Relaxed structures: Im-3 IrAs3(100) on F-43m InP(100)

1 cell of IrAs3(100) on 4 of InP(100), with [010] along [01-1]; the film is strained by −2.0% and −2.0% in the plane and +1.2% along its normal. The learned potential PET-MAD placed the film on the substrate, for up to three pairs of terminations. DFT then relaxed up to 6 Å on each side of the interface, with the rest of the substrate held and the rest of the film rigid, and the same atoms of each slab alone.

The interface (72 As, 32 In, 24 Ir and 32 P atoms), relaxed in r2SCAN+rVV10:
160
Lattice="0 8.3241 0 -8.3241 0 0 0 0 64" pbc="T T F"
P -4.158 2.026 7.088
P -8.32 6.188 7.088
In -5.768 2.087 8.91
In -2.56 2.091 8.921
In -1.606 6.25 8.91
In -6.722 6.253 8.921
P -6.248 0.008 10.322
P -2.081 0.005 10.319
P -6.243 4.167 10.319
P -2.086 4.17 10.322
In -0.003 0.025 11.817
In -0.002 4.137 11.813
In -4.165 4.187 11.817
In -4.164 8.3 11.813
P -4.162 2.081 13.281
P 0 2.081 13.281
P -4.162 6.243 13.281
P 0 6.243 13.281
In -6.243 2.081 14.753
In -2.081 2.081 14.753
In -6.243 6.243 14.753
In -2.081 6.243 14.753
P -6.243 0 16.224
P -2.081 0 16.224
P -6.243 4.162 16.224
P -2.081 4.162 16.224
In -4.162 0 17.696
In 0 0 17.696
In -4.162 4.162 17.696
In 0 4.162 17.696
P -4.162 2.081 19.168
P 0 2.081 19.168
P -4.162 6.243 19.168
P 0 6.243 19.168
In -6.243 2.081 20.639
In -2.081 2.081 20.639
In -6.243 6.243 20.639
In -2.081 6.243 20.639
P -6.243 0 22.11
P -2.081 0 22.11
P -6.243 4.162 22.11
P -2.081 4.162 22.11
In -4.162 0 23.582
In 0 0 23.582
In -4.162 4.162 23.582
In 0 4.162 23.582
P -4.162 2.081 25.053
P 0 2.081 25.053
P -4.162 6.243 25.053
P 0 6.243 25.053
In -6.241 2 26.549
In -2.084 2.058 26.492
In -2.082 6.347 26.517
In -6.247 6.269 26.559
P -1.958 4.194 27.822
P -6.252 4.121 28.033
P -2.103 0.062 28.064
P -6.293 8.299 28.131
In -4.04 3.96 29.21
In -0.006 4.16 29.517
In -4.152 8.191 29.611
In -0.082 0.149 29.709
As -0.71 6.2 30.997
P -0.845 2.369 31.108
As -3.072 5.723 31.122
P -2.93 2.959 31.265
As -7.208 0.204 32.212
As -4.7 0.199 32.215
As -6.026 3.221 32.557
As -6.023 5.457 32.81
Ir -8.126 2.245 33.228
Ir -3.895 2.288 33.239
Ir -8.091 6.484 33.264
Ir -3.925 6.452 33.291
As -0.619 4.365 34.091
As -1.848 1.401 34.163
As -3.105 4.37 34.189
As -1.847 7.327 34.151
As -7.229 1.506 35.385
As -4.796 1.499 35.393
As -7.232 7.288 35.402
As -4.795 7.288 35.413
As -3.107 4.378 36.627
As -0.567 4.378 36.581
As -1.846 1.426 36.703
As -1.847 7.33 36.699
Ir -8.09 2.3 37.543
Ir -3.929 2.299 37.542
Ir -8.091 6.461 37.541
Ir -3.929 6.462 37.542
As -6.009 3.17 38.406
As -6.01 5.594 38.406
As -7.281 0.218 38.461
As -4.739 0.218 38.46
As -3.068 3.102 39.69
As -0.628 3.102 39.69
As -3.068 5.66 39.691
As -0.628 5.661 39.69
As -7.281 0.219 40.92
As -4.739 0.218 40.92
As -6.01 3.17 40.976
As -6.009 5.594 40.976
Ir -8.091 2.3 41.839
Ir -3.929 2.299 41.839
Ir -8.091 6.461 41.839
Ir -3.928 6.462 41.84
As -1.848 1.432 42.703
As -1.847 7.332 42.703
As -3.119 4.38 42.758
As -0.577 4.38 42.758
As -7.23 1.498 43.988
As -4.79 1.499 43.988
As -7.23 7.264 43.987
As -4.79 7.264 43.988
As -3.119 4.381 45.218
As -0.577 4.38 45.218
As -1.847 1.432 45.273
As -1.848 7.332 45.273
Ir -8.09 2.3 46.137
Ir -3.929 2.299 46.136
Ir -8.091 6.461 46.136
Ir -3.929 6.462 46.137
As -6.009 3.17 47
As -6.01 5.594 47
As -7.281 0.218 47.055
As -4.739 0.218 47.055
As -3.068 3.102 48.285
As -0.628 3.102 48.285
As -3.068 5.66 48.285
As -0.628 5.661 48.285
As -7.281 0.219 49.515
As -4.739 0.218 49.515
As -6.01 3.17 49.571
As -6.009 5.594 49.571
Ir -8.091 2.3 50.434
Ir -3.929 2.299 50.433
Ir -8.091 6.461 50.434
Ir -3.928 6.462 50.434
As -1.848 1.432 51.297
As -1.847 7.332 51.298
As -3.111 4.378 51.363
As -0.585 4.377 51.362
As -7.232 1.489 52.558
As -4.79 1.49 52.558
As -7.239 7.28 52.56
As -4.782 7.28 52.561
As -3.091 4.397 53.831
As -0.61 4.396 53.829
As -1.85 1.442 53.859
As -1.849 7.354 53.853
Ir -8.055 6.503 54.617
Ir -3.967 6.506 54.617
Ir -8.091 2.299 54.706
Ir -3.932 2.298 54.708
As -6.012 3.276 55.169
As -6.01 5.535 55.311
As -7.201 0.217 55.541
As -4.825 0.216 55.549
As -2.974 3.161 56.845
As -0.73 3.177 56.84

The strained slab of Im-3 IrAs3(100) alone (72 As and 24 Ir atoms), relaxed in r2SCAN+rVV10:
96
Lattice="0 8.3241 0 -8.3241 0 0 0 0 40.32" pbc="T T F"
As -2.728 6.089 7.369
As -0.46 6.088 7.37
As -6.932 0.883 8.577
As -4.573 0.883 8.572
As -5.754 3.888 8.681
As -5.754 6.128 9.029
Ir -7.828 7.122 9.43
Ir -3.68 7.122 9.43
Ir -7.803 2.939 9.497
Ir -3.704 2.939 9.497
As -1.592 2.08 10.274
As -2.83 5.044 10.3
As -0.354 5.044 10.3
As -1.592 8.005 10.257
As -6.981 2.197 11.57
As -4.525 2.196 11.569
As -6.973 7.984 11.573
As -4.534 7.984 11.573
As -1.591 2.116 12.834
As -2.853 5.084 12.771
As -0.33 5.083 12.771
As -1.591 8.023 12.83
Ir -7.833 3.002 13.712
Ir -3.672 3.002 13.711
Ir -7.835 7.163 13.711
Ir -3.672 7.164 13.711
As -7.025 0.92 14.63
As -4.482 0.921 14.63
As -5.752 3.872 14.575
As -5.754 6.296 14.575
As -2.811 3.804 15.86
As -0.372 3.804 15.86
As -2.811 6.363 15.86
As -0.372 6.363 15.86
As -7.025 0.921 17.09
As -4.483 0.92 17.09
As -5.754 3.872 17.146
As -5.753 6.297 17.146
Ir -7.835 3.002 18.009
Ir -3.673 3.001 18.008
Ir -7.834 7.164 18.009
Ir -3.671 7.164 18.009
As -1.592 2.134 18.872
As -2.863 5.082 18.927
As -0.32 5.083 18.927
As -1.59 8.034 18.873
As -6.973 2.201 20.157
As -4.534 2.201 20.157
As -6.973 7.966 20.157
As -4.534 7.966 20.157
As -1.591 2.135 21.443
As -2.863 5.083 21.387
As -0.321 5.082 21.387
As -1.592 8.034 21.443
Ir -7.833 3.002 22.307
Ir -3.672 3.002 22.306
Ir -7.835 7.163 22.305
Ir -3.672 7.164 22.306
As -7.025 0.92 23.225
As -4.482 0.921 23.224
As -5.752 3.872 23.17
As -5.754 6.296 23.17
As -2.811 3.804 24.454
As -0.372 3.804 24.454
As -2.811 6.363 24.455
As -0.372 6.363 24.454
As -7.025 0.921 25.684
As -4.483 0.92 25.685
As -5.754 3.872 25.74
As -5.753 6.297 25.74
Ir -7.835 3.002 26.603
Ir -3.673 3.001 26.603
Ir -7.834 7.164 26.603
Ir -3.671 7.164 26.604
As -1.592 2.134 27.467
As -2.855 5.08 27.532
As -0.329 5.079 27.531
As -1.59 8.034 27.467
As -6.975 2.192 28.728
As -4.533 2.192 28.728
As -6.982 7.983 28.73
As -4.526 7.983 28.73
As -1.594 2.145 30.028
As -2.834 5.1 30.001
As -0.354 5.098 29.998
As -1.593 8.057 30.022
Ir -7.798 7.206 30.787
Ir -3.711 7.209 30.787
Ir -7.835 3.002 30.875
Ir -3.676 3.001 30.877
As -5.755 3.978 31.338
As -5.754 6.237 31.481
As -6.945 0.919 31.71
As -4.568 0.919 31.719
As -2.718 3.864 33.014
As -0.474 3.879 33.01

The interface (72 As, 32 In, 24 Ir and 32 P atoms), relaxed in r2SCAN+rVV10:
160
Lattice="0 8.3241 0 -8.3241 0 0 0 0 61.44" pbc="T T F"
In -0.001 0.005 6.589
In -4.163 4.167 6.589
P -4.161 1.784 6.794
P 0.001 2.387 6.796
P -8.323 5.946 6.794
P -4.161 6.549 6.796
In -6.242 2.08 8.349
In -2.08 6.242 8.349
In -2.084 2.08 8.35
In -6.247 6.242 8.35
P -6.236 4.16 9.838
P -2.088 4.161 9.837
P -6.25 8.323 9.837
P -2.074 8.322 9.838
In -4.162 0 11.301
In 0 0 11.301
In -4.162 4.162 11.301
In 0 4.162 11.301
P -4.162 2.081 12.772
P 0 2.081 12.772
P -4.162 6.243 12.772
P 0 6.243 12.772
In -6.243 2.081 14.244
In -2.081 2.081 14.244
In -6.243 6.243 14.244
In -2.081 6.243 14.244
P -6.243 0 15.715
P -2.081 0 15.715
P -6.243 4.162 15.715
P -2.081 4.162 15.715
In -4.162 0 17.187
In 0 0 17.187
In -4.162 4.162 17.187
In 0 4.162 17.187
P -4.162 2.081 18.658
P 0 2.081 18.658
P -4.162 6.243 18.658
P 0 6.243 18.658
In -6.243 2.081 20.13
In -2.081 2.081 20.13
In -6.243 6.243 20.13
In -2.081 6.243 20.13
P -6.243 0 21.601
P -2.081 0 21.601
P -6.243 4.162 21.601
P -2.081 4.162 21.601
In -4.162 0 23.073
In 0 0 23.073
In -4.162 4.162 23.073
In 0 4.162 23.073
P -4.133 6.235 24.51
P -0.033 6.203 24.538
P -4.063 2.084 24.607
P -0.002 2.128 24.564
In -6.229 6.191 25.943
In -6.213 2.394 25.972
In -2.103 6.013 26.06
In -1.978 2.333 26.207
P -6.882 0.075 27.197
P -2.275 8.285 27.242
P -5.754 4.306 27.585
P -2.011 4.219 27.938
In -4.582 0.132 28.131
In -7.951 4.543 28.833
As -7.698 7.347 29.152
As -1.751 7.303 29.248
As -3.623 1.847 30.266
As -4.873 4.865 30.446
As -4.806 7.227 30.497
As -6.004 1.895 30.612
Ir -2.801 3.942 31.214
Ir -6.913 3.967 31.282
Ir -6.897 8.149 31.332
Ir -2.721 8.145 31.344
As -0.691 3.117 32.129
As -0.659 0.707 32.158
As -7.746 6.044 32.153
As -1.933 6.028 32.162
As -3.59 0.622 33.434
As -6.023 3.184 33.443
As -3.578 3.179 33.389
As -6.019 0.63 33.459
As -7.716 6.069 34.63
As -1.925 6.069 34.627
As -0.654 0.702 34.709
As -0.655 3.118 34.707
Ir -6.896 3.992 35.572
Ir -2.735 3.992 35.571
Ir -6.898 8.153 35.571
Ir -2.735 8.154 35.571
As -4.815 4.862 36.435
As -4.817 7.286 36.435
As -6.087 1.91 36.49
As -3.545 1.911 36.49
As -7.759 4.794 37.72
As -1.874 4.794 37.72
As -7.759 7.353 37.72
As -1.874 7.353 37.72
As -6.087 1.911 38.95
As -3.546 1.91 38.95
As -4.817 4.862 39.005
As -4.815 7.286 39.005
Ir -6.897 3.992 39.869
Ir -2.736 3.991 39.868
Ir -6.897 8.154 39.868
Ir -2.734 8.154 39.869
As -0.653 0.7 40.732
As -0.655 3.124 40.732
As -7.707 6.073 40.787
As -1.925 6.072 40.787
As -6.036 0.632 42.017
As -3.597 0.632 42.017
As -6.036 3.191 42.017
As -3.597 3.191 42.017
As -7.708 6.072 43.247
As -1.925 6.073 43.247
As -0.654 0.7 43.303
As -0.653 3.124 43.303
Ir -6.896 3.992 44.166
Ir -2.735 3.992 44.166
Ir -6.898 8.153 44.165
Ir -2.735 8.154 44.166
As -4.815 4.862 45.03
As -4.817 7.286 45.029
As -6.087 1.91 45.085
As -3.545 1.911 45.084
As -7.759 4.794 46.314
As -1.874 4.794 46.314
As -7.759 7.353 46.314
As -1.874 7.353 46.315
As -6.087 1.911 47.544
As -3.546 1.91 47.544
As -4.817 4.862 47.6
As -4.815 7.286 47.6
Ir -6.897 3.992 48.463
Ir -2.736 3.991 48.463
Ir -6.897 8.154 48.463
Ir -2.734 8.154 48.464
As -0.653 0.7 49.327
As -0.655 3.124 49.327
As -7.716 6.069 49.391
As -1.918 6.07 49.392
As -6.045 0.649 50.59
As -3.588 0.649 50.59
As -6.038 3.181 50.588
As -3.596 3.182 50.588
As -0.655 0.723 51.882
As -0.657 3.135 51.888
As -7.741 6.088 51.858
As -1.897 6.09 51.861
Ir -6.861 8.195 52.647
Ir -2.774 8.199 52.647
Ir -6.897 3.992 52.735
Ir -2.739 3.99 52.737
As -4.818 4.968 53.198
As -4.817 7.227 53.34
As -6.008 1.909 53.57
As -3.631 1.909 53.578
As -7.861 4.869 54.869
As -1.78 4.853 54.874
